Relaxed structures from a DFT study of these cases:
- (dimethylamino)dimethyl(octyl)silane adsorbed on methylated amorphous SiO2 (a model of SiOCH), with 2.8 Si-CH3 and 1.4 OH per nm²
- the reaction O-H* + SiMe2(nOct)(NMe2) → O-SiMe2(nOct)* + HNMe2 (SiMe2(nOct)(NMe2) = (dimethylamino)dimethyl(octyl)silane) on methylated amorphous SiO2 (a model of SiOCH), with 2.8 Si-CH3 and 1.4 OH per nm²

They can include metastable forms and reference structures, such as a clean host or a free molecule. Learned potentials proposed many of the starting structures, and made any amorphous part.

A slab (C20H69NO112Si59), relaxed in r2SCAN+rVV10 with the first 68 atoms held:
261
Lattice="16.9037 0 0 -0.0083 17.1644 0 0 0 35" pbc="T T F"
H 10.616 1.342 6
H 2.16 9.924 6
H 2.668 0.668 6.221
H 15.612 7.37 6.189
H 7.798 8.538 6.236
H 11.116 9.25 6.221
H 7.156 15.952 6.189
H 16.246 17.12 6.236
O 8.445 7.943 6.618
O 16.893 16.526 6.618
O 2.127 1.013 6.933
O 10.575 9.595 6.933
O 16.772 5.327 7.092
O 8.316 13.909 7.092
H 2.018 3.974 7.212
H 10.465 12.556 7.212
Si 10.798 1.414 7.449
Si 15.903 6.655 7.436
Si 2.342 9.997 7.449
Si 7.447 15.237 7.436
O 12.301 2.023 7.744
Si 9.534 8.569 7.654
O 3.845 10.606 7.744
Si 1.078 17.151 7.654
H 5.013 0.811 7.884
H 13.46 9.394 7.884
Si 1.007 4.649 8.027
Si 9.455 13.231 8.027
O 9.667 2.399 8.086
O 14.518 6.223 8.148
O 2.218 8.501 8.092
O 1.211 10.981 8.086
O 6.062 14.805 8.148
O 10.665 17.083 8.092
O 10.306 7.273 8.21
O 1.85 15.855 8.21
O 16.693 7.598 8.481
O 8.237 16.18 8.481
O 14.925 2.126 8.704
O 6.469 10.708 8.704
O 0.374 0.865 8.784
O 1.732 5.892 8.81
O 8.822 9.447 8.784
O 10.179 14.474 8.81
O 10.386 4.781 8.875
O 1.93 13.363 8.875
Si 13.327 1.973 9
O 0.263 3.551 8.951
Si 1.32 7.47 8.968
Si 4.871 10.555 9
O 8.71 12.133 8.951
Si 9.767 16.052 8.968
Si 16.445 2.143 9.301
Si 9.608 3.452 9.312
Si 10.824 6.255 9.346
Si 7.989 10.725 9.301
Si 1.152 12.034 9.312
Si 2.368 14.837 9.346
O 13.062 0.506 9.647
O 4.606 9.089 9.647
O 8.096 3.811 9.835
O 16.543 12.393 9.835
O 12.956 3.131 10.101
O 4.5 11.713 10.101
O 10.35 2.717 10.562
O 1.894 11.3 10.562
O 10.039 6.651 10.685
O 1.583 15.233 10.685
Si 5.173 0.872 9.328
Si 13.626 9.45 9.332
O 6.306 1.995 9.459
O 14.76 10.573 9.471
O 12.415 6.213 9.662
Si 14.004 6.524 9.669
O 3.96 14.796 9.664
Si 5.551 15.11 9.669
O 14.194 8.087 9.99
O 5.73 16.676 9.99
O 3.82 1.246 10.143
O 12.279 9.821 10.159
O 1.281 7.917 10.516
O 9.721 16.498 10.513
Si 6.996 2.902 10.572
Si 15.451 11.481 10.583
O 14.903 5.765 10.808
O 6.473 14.367 10.796
O 16.466 1.99 10.903
O 8.012 10.573 10.906
Si 13.206 0.104 11.214
Si 4.764 8.697 11.222
O 5.817 3.768 11.275
O 14.273 12.34 11.298
O 2.091 2.516 11.544
O 6.193 8.046 11.526
O 14.629 16.609 11.484
O 7.902 1.985 11.572
O 16.361 10.572 11.585
O 10.539 11.082 11.55
Si 3.269 1.403 11.661
Si 13.144 2.999 11.714
O 3.557 7.761 11.721
Si 11.72 9.976 11.673
Si 4.69 11.594 11.715
O 11.996 16.33 11.719
Si 9.463 2.344 11.908
Si 0.546 2.761 11.931
O 0.132 4.356 11.879
Si 1.017 10.943 11.92
Si 8.994 11.334 11.947
O 8.589 12.932 11.885
Si 10.425 16.668 11.948
Si 15.479 4.873 12.036
Si 1.988 8.099 11.951
O 6.161 12.132 12.04
Si 7.039 13.474 12.03
O 13.098 1.445 12.1
O 14.622 3.516 12.061
Si 10.065 7.353 12.134
O 4.653 10.04 12.102
Si 1.609 15.944 12.13
O 11.213 8.52 12.221
O 2.745 17.118 12.21
O 8.66 8.085 12.349
O 0.194 16.668 12.33
O 10.163 1.016 12.511
O 1.718 9.612 12.52
O 4.438 2.01 12.634
Si 5.162 3.476 12.739
O 12.148 3.75 12.74
O 12.885 10.586 12.657
O 3.684 12.331 12.743
Si 7.137 7.908 12.831
Si 13.617 12.05 12.76
Si 15.573 16.459 12.781
O 9.381 3.639 12.863
O 0.917 12.248 12.866
O 1.414 7.071 13.031
O 9.843 15.643 13.024
O 4.108 4.551 13.347
O 10.186 6.184 13.252
O 6.868 6.389 13.318
O 1.733 14.794 13.265
O 15.311 14.942 13.266
O 0.382 2.183 13.418
O 8.852 10.768 13.441
O 12.563 13.133 13.358
O 15.355 5.481 13.535
O 6.919 14.103 13.52
O 6.453 3.658 13.721
H 0.781 4.76 13.725
O 14.905 12.237 13.753
H 9.242 13.318 13.756
O 15.319 0.453 13.909
Si 9.668 4.805 13.948
O 6.909 9.062 13.96
Si 1.218 13.412 13.957
Si 6.825 5.134 14.344
Si 15.283 13.727 14.341
Si 12.192 3.64 14.405
Si 3.748 12.259 14.411
H 11.46 1.352 14.53
Si 16.184 1.719 14.508
O 1.015 5.06 14.613
Si 1.622 6.579 14.572
Si 7.746 10.357 14.566
O 9.49 13.639 14.633
Si 10.065 15.168 14.568
H 3.009 9.986 14.734
H 4.768 10.01 14.726
O 6.808 11.662 14.738
H 13.197 1.389 14.793
O 15.328 3.044 14.835
O 10.808 4.291 14.947
Si 14.951 4.636 14.909
O 8.344 5.003 14.872
Si 4.081 5.067 14.934
O 4.86 13.31 14.915
Si 6.481 13.252 14.883
O 16.8 13.648 14.883
Si 12.538 13.693 14.927
O 11.659 15.058 14.932
C 12.267 1.909 15.007
O 13.329 4.645 14.951
O 3.204 6.434 14.961
H 11.087 8.94 14.96
O 2.349 12.88 14.951
C 3.885 10.547 15.061
H 9.156 7.44 15.32
O 5.628 5.447 15.385
H 16.712 7.98 15.431
O 14.085 14.078 15.369
H 8.253 16.57 15.43
H 9.846 0.142 15.685
H 2.513 3.35 15.747
C 0.84 7.78 15.721
H 1.389 8.723 15.676
C 9.284 16.365 15.72
H 12.015 7.702 15.82
H 11.011 11.95 15.787
O 0.011 1.266 15.878
H 4.204 2.905 16.044
C 3.488 3.731 16.048
C 11.417 8.613 15.953
O 8.386 10.077 15.993
H 0.073 0.333 16.085
H 12.097 1.905 16.085
C 11.959 12.394 16.091
H 3.884 10.58 16.153
H 12.72 11.613 16.158
C 9.48 7.248 16.347
H 9.139 9.478 16.302
H 10.055 6.318 16.351
H 12.055 9.396 16.364
C 15.507 5.386 16.486
H 15.246 6.444 16.541
C 7.053 13.945 16.482
H 6.852 15.013 16.555
H 16.571 5.268 16.662
H 8.107 13.76 16.669
H 0.855 7.437 16.755
N 10.259 8.39 16.822
H 9.295 16.012 16.751
H 15.06 16.512 16.804
H 8.584 7.112 16.952
H 3.415 4.094 17.075
H 11.836 12.814 17.092
H 14.157 1.649 17.209
H 14.964 4.872 17.281
H 6.469 13.446 17.259
H 12.978 3.782 17.495
H 11.953 5.939 17.541
C 15.042 16.302 17.878
H 15.877 15.638 18.112
H 14.119 15.747 18.062
H 13.026 0.898 18.318
C 14.002 1.4 18.265
H 11.938 10.584 18.481
H 10.219 10.982 18.545
H 16.065 0.913 18.575
C 12.859 3.636 18.576
C 11.815 5.944 18.629
Si 10.525 8.529 18.563
C 15.092 0.426 18.691
H 11.879 3.159 18.704
H 10.813 5.532 18.801
H 12.868 7.815 18.862
H 8.083 8.654 18.945
C 10.983 10.3 18.925
H 14.924 3.195 19.004
C 13.951 2.693 19.07
C 11.898 7.385 19.145
C 12.848 5.005 19.246
H 13.841 5.462 19.159
H 8.677 7.038 19.347
C 8.912 8.103 19.396
H 14.986 0.194 19.757
H 11.068 10.452 20.003
H 13.796 2.467 20.131
H 11.89 7.389 20.244
H 12.658 4.899 20.32
H 8.96 8.38 20.452

A slab (C20H69NO112Si59), relaxed in r2SCAN+rVV10 with the first 68 atoms held:
261
Lattice="16.9037 0 0 -0.0083 17.1644 0 0 0 35" pbc="T T F"
H 10.616 1.342 6
H 2.16 9.924 6
H 2.668 0.668 6.221
H 15.612 7.37 6.189
H 7.798 8.538 6.236
H 11.116 9.25 6.221
H 7.156 15.952 6.189
H 16.246 17.12 6.236
O 8.445 7.943 6.618
O 16.893 16.526 6.618
O 2.127 1.013 6.933
O 10.575 9.595 6.933
O 16.772 5.327 7.092
O 8.316 13.909 7.092
H 2.018 3.974 7.212
H 10.465 12.556 7.212
Si 10.798 1.414 7.449
Si 15.903 6.655 7.436
Si 2.342 9.997 7.449
Si 7.447 15.237 7.436
O 12.301 2.023 7.744
Si 9.534 8.569 7.654
O 3.845 10.606 7.744
Si 1.078 17.151 7.654
H 5.013 0.811 7.884
H 13.46 9.394 7.884
Si 1.007 4.649 8.027
Si 9.455 13.231 8.027
O 9.667 2.399 8.086
O 14.518 6.223 8.148
O 2.218 8.501 8.092
O 1.211 10.981 8.086
O 6.062 14.805 8.148
O 10.665 17.083 8.092
O 10.306 7.273 8.21
O 1.85 15.855 8.21
O 16.693 7.598 8.481
O 8.237 16.18 8.481
O 14.925 2.126 8.704
O 6.469 10.708 8.704
O 0.374 0.865 8.784
O 1.732 5.892 8.81
O 8.822 9.447 8.784
O 10.179 14.474 8.81
O 10.386 4.781 8.875
O 1.93 13.363 8.875
Si 13.327 1.973 9
O 0.263 3.551 8.951
Si 1.32 7.47 8.968
Si 4.871 10.555 9
O 8.71 12.133 8.951
Si 9.767 16.052 8.968
Si 16.445 2.143 9.301
Si 9.608 3.452 9.312
Si 10.824 6.255 9.346
Si 7.989 10.725 9.301
Si 1.152 12.034 9.312
Si 2.368 14.837 9.346
O 13.062 0.506 9.647
O 4.606 9.089 9.647
O 8.096 3.811 9.835
O 16.543 12.393 9.835
O 12.956 3.131 10.101
O 4.5 11.713 10.101
O 10.35 2.717 10.562
O 1.894 11.3 10.562
O 10.039 6.651 10.685
O 1.583 15.233 10.685
Si 5.172 0.873 9.328
Si 13.626 9.451 9.334
O 6.302 2 9.457
O 14.753 10.58 9.478
O 12.415 6.215 9.662
Si 14.005 6.524 9.67
O 3.961 14.796 9.664
Si 5.552 15.11 9.67
O 14.199 8.088 9.988
O 5.73 16.677 9.989
O 3.82 1.251 10.144
O 12.279 9.814 10.164
O 1.282 7.914 10.517
O 9.721 16.5 10.511
Si 6.997 2.901 10.572
Si 15.45 11.486 10.59
O 14.899 5.766 10.814
O 6.474 14.367 10.8
O 16.467 1.993 10.904
O 8.015 10.57 10.906
Si 13.207 0.101 11.213
Si 4.766 8.697 11.221
O 5.824 3.769 11.284
O 14.275 12.344 11.314
O 2.092 2.519 11.548
O 6.197 8.049 11.522
O 14.63 16.608 11.483
O 7.903 1.975 11.564
O 16.362 10.576 11.588
O 10.541 11.077 11.555
Si 3.272 1.407 11.663
Si 13.14 2.996 11.713
O 3.559 7.76 11.722
Si 11.722 9.971 11.679
Si 4.692 11.594 11.715
O 11.995 16.326 11.717
Si 9.46 2.339 11.906
Si 0.547 2.764 11.932
O 0.128 4.358 11.881
Si 1.019 10.943 11.921
Si 8.996 11.329 11.95
O 8.594 12.927 11.886
Si 10.425 16.667 11.944
Si 15.474 4.872 12.043
Si 1.99 8.097 11.952
O 6.164 12.13 12.04
Si 7.043 13.471 12.032
O 13.099 1.442 12.098
O 14.616 3.515 12.065
Si 10.067 7.346 12.134
O 4.654 10.04 12.102
Si 1.613 15.947 12.129
O 11.215 8.514 12.227
O 2.752 17.119 12.208
O 0.2 16.676 12.324
O 8.663 8.075 12.358
O 10.165 1.015 12.508
O 1.719 9.611 12.519
O 4.443 2.012 12.636
Si 5.17 3.476 12.747
O 12.137 3.741 12.737
O 12.886 10.586 12.662
O 3.688 12.332 12.743
Si 7.137 7.903 12.829
Si 13.617 12.049 12.777
Si 15.581 16.458 12.776
O 9.363 3.626 12.871
O 0.922 12.248 12.869
O 1.417 7.071 13.035
O 9.834 15.643 13.016
O 10.195 6.156 13.228
O 15.33 14.934 13.247
O 6.856 6.385 13.312
O 1.736 14.797 13.263
O 0.381 2.189 13.419
O 4.115 4.55 13.355
O 8.855 10.76 13.444
O 12.561 13.124 13.386
O 15.349 5.472 13.545
O 6.928 14.094 13.525
O 6.461 3.661 13.732
H 0.771 4.759 13.741
O 14.906 12.239 13.769
H 9.264 13.317 13.765
O 15.324 0.446 13.911
Si 9.667 4.796 13.946
O 6.907 9.056 13.959
Si 1.224 13.416 13.957
Si 15.293 13.733 14.339
Si 12.182 3.62 14.401
Si 6.827 5.141 14.35
Si 3.752 12.258 14.411
H 11.459 1.328 14.492
Si 16.19 1.712 14.509
O 1.006 5.066 14.627
Si 1.621 6.581 14.578
Si 7.75 10.343 14.567
O 9.514 13.646 14.639
Si 10.071 15.181 14.561
H 2.998 9.991 14.739
H 4.758 10 14.712
O 6.817 11.65 14.746
H 13.195 1.371 14.756
O 15.325 3.031 14.841
H 10.583 8.302 14.839
O 10.799 4.271 14.948
O 13.318 4.624 14.949
Si 14.94 4.622 14.916
O 8.351 5.035 14.877
Si 4.084 5.068 14.94
Si 6.49 13.242 14.887
O 4.869 13.302 14.918
Si 12.547 13.731 14.938
O 16.808 13.651 14.885
O 11.671 15.098 14.906
C 12.262 1.881 14.98
O 3.204 6.433 14.964
O 2.356 12.885 14.951
C 3.884 10.544 15.057
O 5.63 5.451 15.393
H 16.726 8.007 15.422
O 14.099 14.114 15.361
H 8.247 16.563 15.427
H 9.4 7.198 15.563
H 9.831 0.155 15.674
H 11.14 6.875 15.72
C 10.376 7.662 15.704
C 0.844 7.782 15.729
H 1.412 8.714 15.715
C 9.282 16.372 15.713
H 2.517 3.349 15.75
O 0.047 1.254 15.862
H 11.038 12.01 15.87
O 8.382 10.043 15.995
H 12.092 1.855 16.057
H 4.208 2.908 16.054
C 3.49 3.732 16.054
H 3.895 10.575 16.15
H 16.885 0.343 16.151
H 11.933 9.659 16.168
C 11.966 12.495 16.167
H 9.167 9.495 16.311
H 12.741 11.742 16.316
C 15.48 5.379 16.497
H 15.268 6.449 16.517
C 7.064 13.934 16.485
H 6.856 15.002 16.561
H 16.534 5.219 16.705
H 8.12 13.756 16.667
H 9.3 16.02 16.745
H 0.83 7.418 16.757
H 15.226 16.405 16.8
N 10.364 8.484 16.909
H 14.208 1.523 17.147
H 3.412 4.097 17.081
C 11.665 9.126 17.083
H 11.804 12.985 17.131
H 14.891 4.911 17.29
H 8.311 5.998 17.348
H 7.45 7.539 17.275
H 12.46 8.395 17.289
H 6.486 13.431 17.264
H 12.944 3.652 17.41
H 11.762 5.803 17.54
C 8.096 6.915 17.898
H 11.633 9.848 17.9
C 15.234 16.217 17.879
H 14.37 15.577 18.069
H 16.13 15.642 18.124
H 13.082 0.636 18.155
C 14.005 1.23 18.184
H 10.444 4.882 18.212
H 11.747 2.752 18.313
C 12.658 3.354 18.426
Si 9.638 7.834 18.39
C 11.313 5.49 18.49
H 16.088 0.915 18.582
C 15.151 0.353 18.669
H 7.527 6.64 18.789
H 8.581 10.001 18.917
C 13.763 2.486 19.014
H 14.692 3.066 19.078
C 12.32 4.608 19.222
C 10.854 6.716 19.285
H 13.234 5.185 19.415
C 9.222 9.304 19.461
H 11.726 7.314 19.581
H 15.023 0.127 19.733
H 10.11 9.847 19.792
H 13.508 2.205 20.043
H 11.923 4.329 20.205
H 10.393 6.394 20.228
H 8.688 8.982 20.358

A slab (C20H69NO112Si59), relaxed in r2SCAN+rVV10 with the first 68 atoms held:
261
Lattice="16.9037 0 0 -0.0083 17.1644 0 0 0 35" pbc="T T F"
H 10.616 1.342 6
H 2.16 9.924 6
H 2.668 0.668 6.221
H 15.612 7.37 6.189
H 7.798 8.538 6.236
H 11.116 9.25 6.221
H 7.156 15.952 6.189
H 16.246 17.12 6.236
O 8.445 7.943 6.618
O 16.893 16.526 6.618
O 2.127 1.013 6.933
O 10.575 9.595 6.933
O 16.772 5.327 7.092
O 8.316 13.909 7.092
H 2.018 3.974 7.212
H 10.465 12.556 7.212
Si 10.798 1.414 7.449
Si 15.903 6.655 7.436
Si 2.342 9.997 7.449
Si 7.447 15.237 7.436
O 12.301 2.023 7.744
Si 9.534 8.569 7.654
O 3.845 10.606 7.744
Si 1.078 17.151 7.654
H 5.013 0.811 7.884
H 13.46 9.394 7.884
Si 1.007 4.649 8.027
Si 9.455 13.231 8.027
O 9.667 2.399 8.086
O 14.518 6.223 8.148
O 2.218 8.501 8.092
O 1.211 10.981 8.086
O 6.062 14.805 8.148
O 10.665 17.083 8.092
O 10.306 7.273 8.21
O 1.85 15.855 8.21
O 16.693 7.598 8.481
O 8.237 16.18 8.481
O 14.925 2.126 8.704
O 6.469 10.708 8.704
O 0.374 0.865 8.784
O 1.732 5.892 8.81
O 8.822 9.447 8.784
O 10.179 14.474 8.81
O 10.386 4.781 8.875
O 1.93 13.363 8.875
Si 13.327 1.973 9
O 0.263 3.551 8.951
Si 1.32 7.47 8.968
Si 4.871 10.555 9
O 8.71 12.133 8.951
Si 9.767 16.052 8.968
Si 16.445 2.143 9.301
Si 9.608 3.452 9.312
Si 10.824 6.255 9.346
Si 7.989 10.725 9.301
Si 1.152 12.034 9.312
Si 2.368 14.837 9.346
O 13.062 0.506 9.647
O 4.606 9.089 9.647
O 8.096 3.811 9.835
O 16.543 12.393 9.835
O 12.956 3.131 10.101
O 4.5 11.713 10.101
O 10.35 2.717 10.562
O 1.894 11.3 10.562
O 10.039 6.651 10.685
O 1.583 15.233 10.685
Si 5.176 0.869 9.332
Si 13.62 9.455 9.329
O 6.311 1.99 9.47
O 14.749 10.58 9.476
O 12.416 6.212 9.663
Si 14.005 6.527 9.671
O 3.96 14.795 9.662
Si 5.55 15.106 9.67
O 14.185 8.093 9.991
O 5.734 16.67 9.991
O 12.26 9.828 10.134
O 3.825 1.242 10.152
O 1.279 7.914 10.517
O 9.726 16.499 10.516
Si 7.004 2.899 10.581
Si 15.449 11.488 10.585
O 14.913 5.778 10.81
O 6.455 14.351 10.806
O 16.469 1.989 10.903
O 8.013 10.569 10.905
Si 13.215 0.101 11.213
Si 4.759 8.682 11.21
O 5.827 3.76 11.294
O 14.279 12.361 11.297
O 6.191 8.015 11.462
O 14.633 16.595 11.479
O 7.914 1.989 11.583
O 2.095 2.509 11.557
O 16.358 10.573 11.583
O 10.541 11.099 11.556
Si 3.274 1.397 11.67
Si 13.148 2.999 11.716
O 3.555 7.75 11.719
Si 11.72 9.986 11.655
Si 4.69 11.578 11.715
O 12 16.334 11.719
Si 9.474 2.355 11.918
Si 0.547 2.755 11.937
O 0.138 4.352 11.881
Si 1.015 10.938 11.918
Si 8.994 11.336 11.941
O 8.582 12.931 11.885
Si 15.487 4.882 12.039
Si 1.986 8.093 11.952
Si 7.028 13.461 12.038
Si 10.432 16.675 11.952
O 13.119 1.443 12.098
O 14.622 3.531 12.053
Si 10.071 7.361 12.129
O 4.663 10.022 12.096
O 6.161 12.109 12.061
Si 1.611 15.936 12.134
O 11.204 8.536 12.199
O 2.748 17.11 12.214
O 8.651 8.066 12.349
O 0.195 16.653 12.341
O 10.176 1.026 12.518
O 1.718 9.608 12.516
O 4.447 1.998 12.645
O 12.903 10.585 12.618
O 3.683 12.308 12.745
Si 5.178 3.46 12.758
O 12.152 3.735 12.756
Si 7.117 7.869 12.774
Si 13.624 12.05 12.757
Si 15.57 16.449 12.784
O 9.385 3.659 12.864
O 0.921 12.24 12.867
O 1.417 7.068 13.036
O 9.856 15.651 13.033
O 10.222 6.204 13.253
O 6.831 6.359 13.268
O 1.744 14.782 13.263
O 15.302 14.937 13.28
O 0.375 2.173 13.421
O 4.127 4.537 13.367
O 8.829 10.749 13.426
O 12.561 13.106 13.38
O 15.373 5.488 13.54
O 6.914 14.074 13.535
O 6.473 3.645 13.743
H 0.794 4.751 13.715
O 14.916 12.229 13.744
H 9.231 13.338 13.734
O 15.313 0.451 13.9
Si 9.688 4.83 13.944
O 6.839 9.039 13.883
Si 1.223 13.404 13.958
Si 6.833 5.137 14.335
Si 15.283 13.714 14.349
Si 12.205 3.659 14.425
Si 3.743 12.227 14.412
Si 16.162 1.722 14.504
Si 7.704 10.296 14.5
O 1.049 5.039 14.602
Si 1.637 6.565 14.572
O 9.473 13.64 14.62
Si 10.078 15.159 14.573
H 11.435 1.397 14.75
H 13.193 1.394 14.731
H 2.985 9.956 14.726
H 4.742 9.967 14.715
O 15.298 3.045 14.806
H 11.655 9.604 14.813
O 6.87 11.634 14.819
Si 14.954 4.643 14.911
O 13.332 4.686 14.949
Si 4.1 5.07 14.947
O 8.361 5.082 14.852
H 14.129 9.713 14.882
O 4.878 13.246 14.927
Si 6.497 13.229 14.906
O 16.805 13.638 14.881
O 11.665 15.024 14.945
O 10.809 4.3 14.953
O 3.223 6.437 14.957
H 11.726 7.841 14.981
O 2.355 12.87 14.951
Si 12.539 13.653 14.957
C 12.321 1.946 15.072
H 14.233 7.961 15.054
C 3.865 10.511 15.054
O 5.649 5.461 15.387
H 16.711 7.916 15.444
O 14.09 14.044 15.386
C 11.715 8.787 15.543
H 8.272 16.561 15.459
C 14.11 8.902 15.619
H 9.867 0.126 15.719
C 0.844 7.744 15.732
H 1.368 8.702 15.691
C 9.305 16.349 15.737
H 2.539 3.365 15.793
O 16.853 1.296 15.904
O 8.392 9.805 15.882
H 10.952 12.001 15.855
H 0.234 0.39 16.026
H 4.236 2.919 16.065
C 3.519 3.745 16.078
H 10.805 8.825 16.142
H 8.376 8.867 16.08
H 3.865 10.54 16.147
C 11.941 12.37 16.125
H 12.327 1.977 16.165
H 12.627 11.517 16.171
H 14.974 9.03 16.271
H 5.901 0.728 16.436
N 12.885 8.932 16.386
C 15.544 5.331 16.504
C 7.049 13.965 16.491
H 6.854 15.037 16.522
H 15.308 6.391 16.602
H 7.527 2.673 16.714
H 16.609 5.18 16.657
H 8.099 13.784 16.699
H 0.869 7.395 16.765
H 9.321 15.979 16.763
H 10.727 6.454 17.015
H 3.465 4.111 17.105
H 8.994 4.692 17.065
H 11.884 12.791 17.132
H 15.003 4.797 17.288
H 6.45 13.5 17.278
C 5.83 0.694 17.528
H 5.004 1.346 17.823
C 7.525 2.566 17.807
H 5.553 16.839 17.814
H 7.942 0.462 17.878
H 9.663 2.368 17.865
H 11.318 4.214 17.868
H 13.056 6.104 17.853
C 9.196 4.454 18.112
C 10.923 6.311 18.085
Si 12.79 8.541 18.071
C 7.135 1.139 18.174
H 6.757 3.258 18.175
C 8.889 2.98 18.347
H 10.534 9.6 18.312
C 10.629 4.855 18.432
C 12.356 6.739 18.41
H 15.227 8.191 18.521
H 10.212 6.955 18.618
H 14.805 9.906 18.609
H 8.504 5.066 18.704
C 14.457 8.897 18.841
C 11.482 9.628 18.852
H 11.814 10.668 18.869
H 7.055 1.059 19.263
H 8.947 2.753 19.419
H 10.844 4.682 19.494
H 12.558 6.542 19.472
H 14.38 8.816 19.928
H 11.282 9.32 19.882
